Relaxed structures from a DFT study of the aqueous cleavage of the Ti-N bond of Ti(OOH)(OH)2-NHTi(OH)3 (a cluster model of titanium nitride in peroxide) by HF; 3 further explicit waters

They can include metastable forms and fragments. Learned potentials proposed many of the starting structures.

The reactants' complex (1 F, 14 H, 1 N, 10 O and 2 Ti atoms, singlet), relaxed in B3LYP-D4 in a continuum of water:
28
pbc="F F F"
O -1.176 0.685 2.391
O -2.07 -0.066 1.563
Ti -1.355 -1.264 0.303
O 0.258 -1.484 -0.457
O -2.583 -2.512 -0.126
N -1.855 0.197 -1.188
Ti -0.685 1.867 -1.189
O 0.411 1.7 -2.568
O 0.238 1.806 0.367
O -1.748 3.335 -1.234
F 2.175 0.11 0.338
O -0.499 -2.258 2.005
O 1.928 -1.372 2.492
O 2.808 0.707 -2.139
H -0.666 1.229 1.732
H 1.046 -0.925 -0.203
H -2.437 -3.257 -0.735
H -2.836 0.467 -1.052
H 1.356 1.344 -2.478
H 1.04 1.194 0.405
H -1.902 3.895 -2.013
H 3.51 1.376 -2.155
H -1.006 -2.176 2.829
H 0.443 -1.965 2.22
H 2.609 -2.061 2.483
H 2.116 -0.801 1.701
H 2.681 0.478 -1.181
H -1.802 -0.248 -2.111

The products' complex (1 F, 14 H, 1 N, 10 O and 2 Ti atoms, singlet), relaxed in B3LYP-D4 in a continuum of water:
28
pbc="F F F"
O 0.597 0.57 -2.388
O -0.851 0.753 -2.404
Ti -0.18 2.408 -1.767
O 0.229 3.516 -3.137
O -1.657 2.993 -0.968
N 0.181 0.903 1.867
Ti -0.259 -0.872 0.784
O -1.888 -0.561 -0.042
O 0.963 -0.944 -0.391
O -0.254 -2.298 1.904
F 1.096 2.533 -0.44
O 1.856 -4.011 1.895
O 3.069 -2.652 -0.152
O -3.122 1.724 0.844
H 0.774 -0.079 -1.588
H -0.388 4.124 -3.577
H -2.786 0.823 0.617
H 0.516 1.628 1.218
H -1.767 -0.214 -0.951
H -2.269 2.564 -0.297
H 0.485 -2.963 1.932
H 0.914 0.764 2.57
H 1.617 -4.906 1.61
H 2.348 -3.618 1.129
H 2.324 -2.018 -0.312
H 3.166 -3.144 -0.981
H -4.075 1.696 0.668
H -0.638 1.282 2.356

An intermediate (1 F, 14 H, 1 N, 10 O and 2 Ti atoms, singlet), relaxed in B3LYP-D4 in a continuum of water:
28
pbc="F F F"
O 0.933 0.582 -1.914
O 0.818 -0.846 -2.169
Ti 1.705 -0.838 -0.53
O 2.544 0.622 0.738
O 1.553 -2.549 -0.074
N 0.016 -0.412 0.741
Ti -1.839 -0.235 -0.113
O -3.048 0.316 1.163
O -1.509 0.968 -1.267
O -2.305 -1.884 -0.843
F 3.457 -0.851 -1.113
O -0.839 3.378 -0.131
O -0.726 -3.825 0.319
O 1.192 2.695 1.522
H -0.046 0.85 -1.711
H 3.424 0.922 0.462
H 0.802 2.611 2.405
H 0.151 0.48 1.229
H -3.342 1.235 1.26
H 0.723 -3.099 0.077
H -2.264 -2.045 -1.799
H 2.03 1.436 1.053
H -1.123 2.549 -0.589
H -0.551 3.974 -0.839
H -0.823 -4.662 -0.159
H -1.359 -3.199 -0.113
H 0.442 2.953 0.92
H -0.015 -1.126 1.476

An intermediate (1 F, 14 H, 1 N, 10 O and 2 Ti atoms, singlet), relaxed in B3LYP-D4 in a continuum of water:
28
pbc="F F F"
O -0.839 2.994 -1.553
O -1.313 1.642 -1.661
Ti 0.261 0.122 -1.876
O 0.688 -0.052 -3.455
O 1.337 1.572 -1.188
N 1.361 -1.346 -0.803
Ti 0.837 -1.578 1.152
O -0.328 -2.918 1.201
O 0.04 -0.016 1.571
O 2.352 -1.855 2.103
F -1.299 -0.93 -1.609
O -2.284 1.096 0.651
O 1.442 2.203 1.421
O -2.707 -2.308 0.212
H 0.12 2.815 -1.349
H 2.357 -1.107 -0.861
H 2.114 1.834 -1.706
H 1.259 -2.248 -1.284
H -1.283 -2.763 0.919
H 0.585 0.829 1.652
H 2.643 -2.711 2.46
H -1.493 0.656 1.053
H -2.448 1.88 1.198
H -1.767 1.471 -0.753
H 2.346 2.111 1.758
H 1.505 2.041 0.441
H -3.191 -1.693 0.784
H -2.295 -1.742 -0.479
